Relaxed crystal structures

Hg2Zn3O5 (P-3m1), relaxed in r2SCAN+rVV10:
{"group": "P-3m1", "cell": {"a": 3.105, "c": 13.452}, "sites": [["Hg", "2d", "1/3", "2/3", 0.3838], ["Zn", "1a", 0, 0, 0], ["Zn", "2d", "1/3", "2/3", 0.8214], ["O", "1b", 0, 0, 0.5], ["O", "2c", 0, 0, 0.2618], ["O", "2d", "1/3", "2/3", 0.0885]]}

Hg2Zn3O5 (C2), relaxed in r2SCAN+rVV10:
{"group": "C2", "cell": {"a": 4.633, "b": 4.669, "c": 13.054, "beta": 93.93}, "sites": [["Zn", "2a", 0, 0, 0], ["O", "4c", 0.7733, 0.7444, 0.082], ["Hg", "4c", 0.6176, 0.9198, 0.2083], ["O", "4c", 0.461, 0.0945, 0.3345], ["Zn", "4c", 0.733, 0.3387, 0.4165], ["O", "2b", 0, 0.0875, 0.5]]}

Hg2Zn3O5 (P21), relaxed in r2SCAN+rVV10:
{"group": "P2_1", "cell": {"a": 3.296, "b": 5.255, "c": 60.724, "beta": 89.98}, "sites": [["Zn", "2a", 0, -0.0029, 0.0152], ["O", "2a", 0, 0.3741, 0.0155], ["Zn", "2a", 0.4999, 0.4971, 0.0298], ["O", "2a", 0.4999, 0.8741, 0.0296], ["Zn", "2a", 0.4998, -0.0029, 0.0603], ["O", "2a", 0.4998, 0.3741, 0.0605], ["Zn", "2a", -0.0003, 0.4971, 0.0749], ["O", "2a", -0.0002, 0.8741, 0.0746], ["Zn", "2a", -0.0003, -0.0028, 0.1053], ["O", "2a", -0.0004, 0.3742, 0.1056], ["Zn", "2a", 0.4995, 0.4971, 0.12], ["O", "2a", 0.4997, 0.8741, 0.1197], ["Zn", "2a", 0.4999, -0.0025, 0.1503], ["O", "2a", 0.4991, 0.3744, 0.1507], ["Zn", "2a", -0.001, 0.4972, 0.1651], ["O", "2a", -0.0001, 0.8742, 0.1647], ["Zn", "2a", 0.0005, -0.0017, 0.1953], ["O", "2a", -0.0024, 0.3748, 0.1959], ["Zn", "2a", 0.4973, 0.4969, 0.2105], ["O", "2a", 0.5008, 0.874, 0.2096], ["Zn", "2a", 0.4984, 0, 0.2399], ["O", "2a", 0.489, 0.3736, 0.241], ["Zn", "2a", -0.0221, 0.4819, 0.2569], ["O", "2a", -0.0046, 0.8694, 0.2543], ["Hg", "2a", 0.2096, 0.9454, 0.2868], ["O", "2a", 0.1139, 0.4159, 0.2868], ["Hg", "2a", 0.7583, 0.4453, 0.3144], ["O", "2a", 0.5838, 0.9476, 0.314], ["Hg", "2a", 0.2557, 0.9493, 0.3429], ["O", "2a", 0.4239, 0.4544, 0.3433], ["Hg", "2a", 0.7509, 0.4513, 0.372], ["O", "2a", 0.9161, 0.9526, 0.3711], ["Hg", "2a", 0.2543, 0.9512, 0.3996], ["O", "2a", 0.0845, 0.451, 0.4007], ["Hg", "2a", 0.754, 0.4507, 0.4293], ["O", "2a", 0.5884, 0.9505, 0.428], ["Hg", "2a", 0.2484, 0.9506, 0.4565], ["O", "2a", 0.4163, 0.4505, 0.4579], ["Hg", "2a", 0.747, 0.4505, 0.4865], ["O", "2a", 0.9152, 0.9505, 0.485]]}

Hg2Zn3O5 (Pc), relaxed in r2SCAN+rVV10:
{"group": "Pn", "cell": {"a": 3.293, "b": 60.577, "c": 5.279, "beta": 89.59}, "sites": [["Zn", "2a", 0.5, 0.0073, 0.5], ["O", "2a", 0.5013, 0.0071, 0.8755], ["Zn", "2a", 0.5, 0.0378, 0], ["O", "2a", 0.5013, 0.038, 0.3754], ["Zn", "2a", 0, 0.0523, 0.5], ["O", "2a", 0.0014, 0.0522, 0.8755], ["Zn", "2a", 0.0001, 0.0829, -0.0002], ["O", "2a", 0.0013, 0.0831, 0.3753], ["Zn", "2a", 0.5, 0.0974, 0.4998], ["O", "2a", 0.5014, 0.0973, 0.8754], ["Zn", "2a", 0.5002, 0.128, -0.0004], ["O", "2a", 0.5012, 0.1281, 0.3751], ["Zn", "2a", -0.0001, 0.1424, 0.4995], ["O", "2a", 0.0015, 0.1424, 0.8751], ["Zn", "2a", 0.0005, 0.1732, -0.0008], ["O", "2a", 0.0008, 0.1731, 0.3745], ["Zn", "2a", 0.4994, 0.1875, 0.4987], ["O", "2a", 0.5019, 0.1877, 0.8746], ["Zn", "2a", 0.5019, 0.2184, -0.0008], ["O", "2a", 0.4993, 0.218, 0.3732], ["Zn", "2a", 0.0001, 0.2327, 0.4959], ["O", "2a", 0.0045, 0.233, 0.8714], ["Zn", "2a", -0.0245, 0.2633, -0.0097], ["O", "2a", -0.0677, 0.262, 0.3619], ["Hg", "2a", 0.2949, 0.2879, 0.4546], ["O", "2a", 0.4845, 0.2806, 0.9126], ["Hg", "2a", 0.707, 0.3125, 0.969], ["O", "2a", 0.6103, 0.3171, 0.4919], ["Hg", "2a", 0.248, 0.3446, 0.483], ["O", "2a", 0.0416, 0.341, 0.9968], ["Hg", "2a", 0.72, 0.37, 0.9862], ["O", "2a", 0.8994, 0.3728, 0.4866], ["Hg", "2a", 0.2308, 0.4014, 0.4846], ["O", "2a", 0.3979, 0.3989, 0.9826], ["Hg", "2a", 0.7383, 0.4274, 0.9829], ["O", "2a", 0.5713, 0.4298, 0.4827], ["Hg", "2a", 0.2384, 0.4583, 0.4826], ["O", "2a", 0.069, 0.456, 0.9832], ["Hg", "2a", 0.7295, 0.4846, 0.9835], ["O", "2a", 0.898, 0.4868, 0.483]]}

Hg2Zn3O5 (Cmc21), relaxed in r2SCAN+rVV10:
{"group": "Cmc2_1", "cell": {"a": 16.882, "b": 5.969, "c": 5.425}, "sites": [["Zn", "4a", 0, 0.3415, 0], ["Zn", "8b", 0.2031, 0.3398, -0.0065], ["Hg", "8b", 0.3934, 0.3317, -0.0127], ["O", "4a", 0, 0.3592, 0.3605], ["O", "8b", 0.2149, 0.3592, 0.3544], ["O", "8b", 0.3993, 0.2998, 0.4147]]}

Hg2Zn3O5 (P21), relaxed in r2SCAN+rVV10:
{"group": "P2_1", "cell": {"a": 3.259, "b": 5.398, "c": 15.362, "beta": 94.67}, "sites": [["Zn", "2a", -0.0257, -0.0114, 0.0598], ["O", "2a", 0.9768, 0.3556, 0.0541], ["O", "2a", 0.5078, 0.9088, 0.1278], ["Hg", "2a", 0.4218, 0.4431, 0.1542], ["Hg", "2a", 0.7782, 0.942, 0.2565], ["O", "2a", 0.6882, 0.4069, 0.2836], ["Zn", "2a", 0.2175, 0.4895, 0.3505], ["O", "2a", 0.222, 0.8569, 0.3563], ["Zn", "2a", 0.237, 0, 0.4718], ["O", "2a", 0.2391, 0.3665, 0.4695]]}

Hg2Zn3O5 (Pc), relaxed in r2SCAN+rVV10:
{"group": "Pc", "cell": {"a": 25.143, "b": 3.294, "c": 6.463, "beta": 91.99}, "sites": [["Hg", "2a", 0, 0.1813, 0], ["Hg", "2a", 0.1162, 0.2962, 0.4535], ["Hg", "2a", 0.2305, 0.2838, 0.7531], ["Hg", "2a", 0.349, 0.3038, 0.021], ["Zn", "2a", 0.4562, 0.0243, 0.3609], ["Zn", "2a", 0.5441, 0.5, 0.6215], ["Zn", "2a", 0.632, 0.0008, 0.8834], ["Zn", "2a", 0.7198, 0.499, 0.1453], ["Zn", "2a", 0.8077, 0.0026, 0.4072], ["Zn", "2a", 0.8955, 0.4719, 0.67], ["O", "2a", 0.0577, 0.3666, 0.8074], ["O", "2a", 0.1728, 0.0522, 0.1034], ["O", "2a", 0.2879, 0.3631, 0.3966], ["O", "2a", 0.4122, 0.0443, 0.6075], ["O", "2a", 0.4995, 0.4801, 0.8654], ["O", "2a", 0.5873, 0, 0.1273], ["O", "2a", 0.6752, 0.4993, 0.3892], ["O", "2a", 0.763, 0.0011, 0.6511], ["O", "2a", 0.8508, 0.4972, 0.9129], ["O", "2a", 0.9384, 0.0285, 0.1808]]}

Hg2Zn3O5 (Pc), relaxed in r2SCAN+rVV10:
{"group": "Pc", "cell": {"a": 49.918, "b": 3.303, "c": 6.481, "beta": 93.97}, "sites": [["Hg", "2a", 0, 0.1818, 0], ["Hg", "2a", 0.0584, 0.7093, 0.9694], ["Hg", "2a", 0.1162, 0.7375, 0.2817], ["Hg", "2a", 0.1746, 0.7472, 0.5871], ["Hg", "2a", 0.2327, 0.7494, 0.8935], ["Hg", "2a", 0.2909, 0.7433, 0.1994], ["Hg", "2a", 0.3488, 0.7285, 0.5089], ["Hg", "2a", 0.4082, 0.6968, 0.7933], ["Zn", "2a", 0.4622, 0.024, 0.648], ["Zn", "2a", 0.5063, 0.5, 0.9203], ["Zn", "2a", 0.5505, 0.0007, 0.1938], ["Zn", "2a", 0.5946, 0.5, 0.4673], ["Zn", "2a", 0.6387, 0, 0.7408], ["Zn", "2a", 0.6828, 0.5, 0.0143], ["Zn", "2a", 0.7269, 0, 0.2878], ["Zn", "2a", 0.771, 0.5, 0.5613], ["Zn", "2a", 0.8151, 0.0001, 0.8348], ["Zn", "2a", 0.8593, 0.4991, 0.1084], ["Zn", "2a", 0.9034, 0.0026, 0.382], ["Zn", "2a", 0.9474, 0.473, 0.6563], ["O", "2a", 0.029, 0.3697, 0.8158], ["O", "2a", 0.0868, 0.0642, 0.1248], ["O", "2a", 0.1454, 0.4013, 0.4359], ["O", "2a", 0.2035, 0.0916, 0.7408], ["O", "2a", 0.2616, 0.4044, 0.0466], ["O", "2a", 0.32, 0.0794, 0.3555], ["O", "2a", 0.3774, 0.3683, 0.6595], ["O", "2a", 0.4401, 0.0439, 0.8888], ["O", "2a", 0.4839, 0.4804, 0.1583], ["O", "2a", 0.528, 0, 0.4318], ["O", "2a", 0.5721, 0.4994, 0.7053], ["O", "2a", 0.6162, 0, 0.9788], ["O", "2a", 0.6604, 0.5, 0.2524], ["O", "2a", 0.7045, 0, 0.5259], ["O", "2a", 0.7486, 0.5, 0.7994], ["O", "2a", 0.7927, 0, 0.0729], ["O", "2a", 0.8368, 0.4999, 0.3464], ["O", "2a", 0.8809, 0.001, 0.6199], ["O", "2a", 0.925, 0.4972, 0.8933], ["O", "2a", 0.969, 0.0276, 0.1724]]}
